Relaxed structures: P42/mnm Ti2N(110) on Im-3m W(110)

2 cells of Ti2N(110) on 6 of W(110), with [001] along [001]; the film is strained by +4.5% and −4.0% in the plane and −0.3% along its normal. The learned potential PET-MAD placed the film on the substrate, for up to three pairs of terminations. DFT then relaxed up to 6 Å on each side of the interface, with the rest of the substrate held and the rest of the film rigid, and the same atoms of each slab alone.

The interface (16 N, 32 Ti and 36 W atoms), relaxed in r2SCAN+rVV10:
84
Lattice="1.8238 2.5792 0 -10.9426 7.7376 0 0 0 40.32" pbc="T T F"
W -1.823 1.292 7.375
W 0.913 1.292 7.375
W -5.47 3.871 7.375
W -2.735 3.871 7.375
W -9.118 6.451 7.375
W -6.382 6.451 7.375
W 0.001 0.001 9.526
W -3.646 2.58 9.526
W -0.911 2.58 9.526
W -7.294 5.16 9.526
W -4.558 5.16 9.526
W -8.206 7.739 9.526
W -1.824 1.29 11.754
W 0.912 1.29 11.754
W -5.471 3.869 11.754
W -2.736 3.869 11.754
W -9.119 6.448 11.754
W -6.383 6.448 11.754
W -0.911 2.576 13.997
W -1.828 5.148 13.977
W -7.292 5.158 13.997
W -4.558 5.154 13.996
W -10.939 7.738 13.996
W -8.199 7.744 13.977
W 0.904 1.305 16.235
W 0.018 3.848 16.238
W -2.733 3.861 16.201
W -9.111 6.447 16.201
W -6.359 6.437 16.237
W -3.665 6.449 16.235
W -1.873 5.073 18.316
W -8.145 7.81 18.317
W -0.869 2.58 18.541
W 1.808 2.571 18.525
W -4.558 5.174 18.525
W -5.459 7.695 18.541
Ti -2.999 3.454 20.444
Ti -8.821 6.825 20.442
Ti -0.41 1.255 20.938
Ti -5.885 5.104 20.938
N -4.977 6.401 22.35
N 0.502 2.543 22.35
N -3.123 3.214 22.497
Ti -1.104 3.727 22.479
Ti -3.32 5.292 22.492
N -8.641 7.016 22.496
Ti -6.629 7.521 22.476
Ti -8.842 9.089 22.489
Ti -0.413 1.251 23.85
Ti -5.888 5.115 23.85
Ti -3.133 3.194 24.513
Ti -8.626 7.032 24.512
N -0.411 1.246 25.911
Ti -0.611 3.317 25.912
N -2.236 4.471 25.91
N -5.882 5.115 25.911
Ti -3.86 5.624 25.911
Ti -6.082 7.185 25.912
N -7.707 8.34 25.91
Ti -9.331 9.493 25.911
Ti -3.146 3.179 27.338
Ti -8.617 7.048 27.338
Ti -0.409 1.244 27.963
Ti -5.88 5.112 27.963
N 0.502 2.533 29.357
N -3.145 3.179 29.373
Ti -1.12 3.681 29.36
Ti -3.346 5.255 29.36
N -4.969 6.402 29.357
N -8.616 7.048 29.373
Ti -6.591 7.549 29.36
Ti -8.817 9.124 29.36
Ti -0.407 1.242 30.791
Ti -5.879 5.111 30.791
Ti -3.14 3.175 31.419
Ti -8.611 7.044 31.419
Ti -0.61 3.32 32.723
N -2.231 4.463 32.692
Ti -3.849 5.611 32.723
Ti -6.082 7.189 32.723
N -7.702 8.332 32.692
Ti -9.321 9.48 32.723
N -0.407 1.243 32.941
N -5.879 5.112 32.941

The strained slab of P42/mnm Ti2N(110) alone (16 N and 32 Ti atoms), relaxed in r2SCAN+rVV10:
48
Lattice="1.8238 2.5792 0 -10.9426 7.7376 0 0 0 25.6" pbc="T T F"
Ti -3.081 3.131 6.601
Ti -8.552 7 6.601
Ti -0.342 1.194 7.096
Ti -5.813 5.063 7.096
N 0.569 2.485 8.372
N -4.902 6.353 8.372
N -3.078 3.129 8.543
Ti -1.055 3.633 8.489
Ti -3.277 5.205 8.492
N -8.549 6.998 8.543
Ti -6.527 7.502 8.489
Ti -8.749 9.074 8.492
Ti -0.343 1.196 9.903
Ti -5.814 5.064 9.903
Ti -3.078 3.129 10.553
Ti -8.549 6.998 10.553
N -0.342 1.195 11.96
Ti -0.542 3.265 11.961
N -2.167 4.42 11.96
N -5.813 5.063 11.96
Ti -3.791 5.573 11.96
Ti -6.013 7.134 11.961
N -7.638 8.288 11.96
Ti -9.262 9.442 11.96
Ti -3.077 3.128 13.387
Ti -8.549 6.997 13.387
Ti -0.34 1.192 14.013
Ti -5.812 5.061 14.013
N 0.571 2.482 15.407
N -3.076 3.128 15.423
Ti -1.051 3.629 15.41
Ti -3.277 5.204 15.41
N -4.9 6.35 15.407
N -8.547 6.996 15.423
Ti -6.522 7.498 15.41
Ti -8.748 9.073 15.41
Ti -0.339 1.19 16.84
Ti -5.81 5.059 16.84
Ti -3.071 3.124 17.469
Ti -8.542 6.993 17.469
N -2.162 4.412 18.741
N -7.633 8.28 18.741
Ti -0.542 3.268 18.773
Ti -3.781 5.56 18.772
Ti -6.013 7.137 18.773
Ti -9.252 9.428 18.772
N -0.339 1.192 18.99
N -5.81 5.06 18.99

The interface (16 N, 32 Ti and 36 W atoms), relaxed in r2SCAN+rVV10:
84
Lattice="1.8238 2.5792 0 -10.9426 7.7376 0 0 0 40.32" pbc="T T F"
W -1.823 1.292 7.23
W 0.913 1.292 7.23
W -5.47 3.871 7.23
W -2.735 3.871 7.23
W -9.118 6.451 7.23
W -6.382 6.451 7.23
W 0.001 0.001 9.381
W -3.646 2.58 9.381
W -0.911 2.58 9.381
W -7.294 5.16 9.381
W -4.558 5.16 9.381
W -8.206 7.739 9.381
W -1.824 1.29 11.609
W 0.912 1.29 11.609
W -5.471 3.869 11.609
W -2.736 3.869 11.609
W -9.119 6.448 11.609
W -6.383 6.448 11.609
W -3.651 2.595 13.826
W -0.905 2.59 13.818
W -4.578 5.163 13.847
W -10.927 7.74 13.825
W -8.197 7.722 13.848
W -5.474 7.734 13.882
W 0.926 1.358 16.009
W -2.677 3.905 16.01
W -1.807 1.314 16.078
W -3.681 6.415 16.093
W -7.316 8.986 16.093
W -6.42 6.398 16.18
W -0.074 0.414 18.215
W -3.237 2.65 18.216
W -4.62 5.001 18.232
W -8.338 7.631 18.233
W -5.697 7.421 18.678
W -0.58 3.054 19.469
Ti -3.004 5.123 20.174
Ti -8.767 9.197 20.174
N -5.814 7.259 21.042
Ti -5.65 5.186 21.105
Ti -7.825 6.723 21.103
Ti -0.267 1.154 21.512
Ti -2.478 2.717 21.511
N -0.464 3.22 21.528
N -4.074 3.951 21.54
N -9.514 7.798 21.54
Ti -3.243 5.302 22.881
Ti -8.518 9.032 22.881
Ti -5.854 7.205 23.335
Ti -0.43 3.269 23.529
N -6.781 5.894 24.806
Ti 0.311 0.843 24.908
N -1.332 1.995 24.944
Ti -2.965 3.159 24.908
Ti -5.184 4.748 24.937
N -3.159 5.241 24.922
Ti -8.394 7.017 24.937
N -8.605 9.092 24.922
Ti -0.412 3.296 26.338
Ti -5.883 7.165 26.338
Ti -3.146 5.23 26.963
Ti -8.617 9.098 26.963
Ti -0.213 1.222 28.375
Ti -2.432 2.791 28.376
N -0.411 3.296 28.38
N -4.059 3.94 28.36
Ti -5.684 5.09 28.375
Ti -7.903 6.66 28.376
N -5.882 7.165 28.38
N -9.531 7.809 28.36
Ti -3.145 5.228 29.774
Ti -8.616 9.097 29.774
Ti -0.406 3.292 30.418
Ti -5.877 7.161 30.418
Ti 0.325 0.841 31.778
Ti -2.965 3.163 31.778
Ti -5.147 4.71 31.778
Ti -8.436 7.032 31.778
N -1.321 2.003 31.874
N -3.143 5.225 31.877
N -6.792 5.871 31.874
N -8.614 9.094 31.877
Ti -0.408 3.293 33.14
Ti -5.88 7.162 33.14

The strained slab of P42/mnm Ti2N(110) alone (16 N and 32 Ti atoms), relaxed in r2SCAN+rVV10:
48
Lattice="1.8238 2.5792 0 -10.9426 7.7376 0 0 0 26.88" pbc="T T F"
Ti -3.135 5.255 6.945
Ti -8.606 9.124 6.945
Ti -0.227 1.264 8.238
Ti -2.396 2.798 8.237
N -0.399 3.32 8.175
N -4.047 3.965 8.223
Ti -5.698 5.133 8.239
Ti -7.867 6.667 8.237
N -5.87 7.189 8.175
N -9.518 7.834 8.223
Ti -3.135 5.255 9.644
Ti -8.606 9.124 9.644
Ti -0.4 3.321 10.293
Ti -5.871 7.19 10.293
Ti 0.314 0.881 11.693
N -1.312 2.031 11.702
Ti -2.938 3.181 11.693
Ti -5.157 4.75 11.693
N -3.136 5.255 11.696
N -6.783 5.9 11.702
Ti -8.409 7.05 11.693
N -8.607 9.124 11.696
Ti -0.4 3.322 13.129
Ti -5.872 7.19 13.129
Ti -3.135 5.255 13.754
Ti -8.606 9.124 13.754
Ti -0.202 1.247 15.166
Ti -2.42 2.816 15.167
N -0.399 3.321 15.171
N -4.048 3.965 15.151
Ti -5.673 5.116 15.166
Ti -7.892 6.685 15.167
N -5.87 7.19 15.171
N -9.519 7.834 15.151
Ti -3.133 5.253 16.565
Ti -8.605 9.122 16.565
Ti -0.395 3.318 17.209
Ti -5.866 7.186 17.209
Ti 0.336 0.866 18.569
Ti -2.954 3.188 18.569
Ti -5.135 4.735 18.569
Ti -8.425 7.057 18.569
N -1.309 2.028 18.665
N -3.132 5.25 18.668
N -6.781 5.897 18.665
N -8.603 9.119 18.668
Ti -0.397 3.318 19.931
Ti -5.868 7.187 19.931

The interface (16 N, 32 Ti and 36 W atoms), relaxed in r2SCAN+rVV10:
84
Lattice="1.8238 2.5792 0 -10.9426 7.7376 0 0 0 40.32" pbc="T T F"
W -1.823 1.292 7.401
W 0.913 1.292 7.401
W -5.47 3.871 7.401
W -2.735 3.871 7.401
W -9.118 6.451 7.401
W -6.382 6.451 7.401
W 0.001 0.001 9.552
W -3.646 2.58 9.552
W -0.911 2.58 9.552
W -7.294 5.16 9.552
W -4.558 5.16 9.552
W -8.206 7.739 9.552
W -1.824 1.29 11.78
W 0.912 1.29 11.78
W -5.471 3.869 11.78
W -2.736 3.869 11.78
W -9.119 6.448 11.78
W -6.383 6.448 11.78
W 0.008 0.014 14.011
W -3.638 2.592 14.011
W -0.905 2.589 14.024
W -4.57 5.146 14.011
W -8.216 7.724 14.011
W -5.478 7.728 14.024
W 0.919 1.328 16.238
W -2.703 3.889 16.238
W -3.681 6.428 16.238
W -7.304 8.99 16.239
W -1.791 1.337 16.275
W -6.417 6.402 16.275
W 0.087 0.143 18.399
W -3.543 2.71 18.399
W -4.666 5.029 18.399
W -8.295 7.595 18.399
W -0.804 2.734 18.643
W -5.581 7.584 18.643
N -4.104 3.869 20.513
N -9.575 7.738 20.513
Ti 1.073 1.968 20.714
Ti -2.152 4.248 20.714
Ti -4.232 6.07 20.713
Ti -7.458 8.351 20.714
N -0.607 3.012 20.796
N -5.777 7.307 20.797
Ti -1.464 1.799 22.123
Ti -6.743 5.94 22.122
Ti -4.105 3.87 22.701
Ti -9.576 7.739 22.701
N -3.193 5.16 24.143
N -8.664 9.028 24.143
N -1.393 1.902 24.173
Ti 0.633 2.406 24.18
Ti -1.593 3.98 24.18
N -6.817 5.838 24.173
Ti -4.793 6.339 24.18
Ti -7.018 7.913 24.18
Ti -4.105 3.87 25.594
Ti -9.576 7.739 25.594
Ti -1.368 1.935 26.22
Ti -6.839 5.804 26.22
Ti 1.166 2.073 27.646
N -0.459 3.227 27.645
N -4.105 3.871 27.645
Ti -2.083 4.381 27.645
Ti -4.305 5.942 27.646
N -5.93 7.096 27.645
N -9.576 7.74 27.645
Ti -7.554 8.25 27.645
Ti -1.368 1.936 29.029
Ti -6.839 5.805 29.029
Ti -4.103 3.87 29.697
Ti -9.575 7.739 29.697
N -1.367 1.935 31.032
N -6.839 5.803 31.032
Ti 0.654 2.439 31.055
Ti -1.565 4.009 31.057
Ti -4.818 6.308 31.055
Ti -7.036 7.878 31.057
N -3.191 5.157 31.208
N -8.663 9.026 31.208
Ti -4.101 3.868 32.497
Ti -9.573 7.736 32.497
Ti -1.369 1.933 32.996
Ti -6.84 5.802 32.996

The strained slab of P42/mnm Ti2N(110) alone (16 N and 32 Ti atoms), relaxed in r2SCAN+rVV10:
48
Lattice="1.8238 2.5792 0 -10.9426 7.7376 0 0 0 25.6" pbc="T T F"
N -4.106 3.871 6.538
N -9.577 7.74 6.538
Ti 1.159 2.082 6.774
N -0.459 3.227 6.788
Ti -2.078 4.371 6.775
Ti -4.312 5.951 6.774
N -5.931 7.095 6.788
Ti -7.549 8.24 6.775
Ti -1.371 1.937 8.078
Ti -6.842 5.805 8.078
Ti -4.108 3.872 8.722
Ti -9.579 7.741 8.722
N -1.372 1.938 10.162
Ti 0.652 2.441 10.155
Ti -1.572 4.014 10.155
N -3.196 5.162 10.155
N -6.844 5.807 10.162
Ti -4.82 6.309 10.156
Ti -7.044 7.883 10.155
N -8.667 9.031 10.155
Ti -4.109 3.873 11.589
Ti -9.58 7.741 11.589
Ti -1.371 1.937 12.214
Ti -6.843 5.806 12.214
Ti 1.163 2.076 13.64
N -0.463 3.23 13.639
N -4.109 3.873 13.64
Ti -2.086 4.383 13.639
Ti -4.309 5.944 13.64
N -5.934 7.098 13.639
N -9.58 7.742 13.64
Ti -7.558 8.252 13.639
Ti -1.372 1.939 15.023
Ti -6.843 5.807 15.023
Ti -4.107 3.872 15.691
Ti -9.578 7.741 15.691
N -1.371 1.937 17.027
Ti 0.65 2.441 17.05
N -6.842 5.806 17.027
Ti -4.821 6.31 17.05
Ti -1.568 4.011 17.052
Ti -7.04 7.88 17.052
N -3.195 5.16 17.203
N -8.666 9.028 17.203
Ti -4.105 3.87 18.492
Ti -9.576 7.739 18.492
Ti -1.372 1.935 18.991
Ti -6.843 5.804 18.991
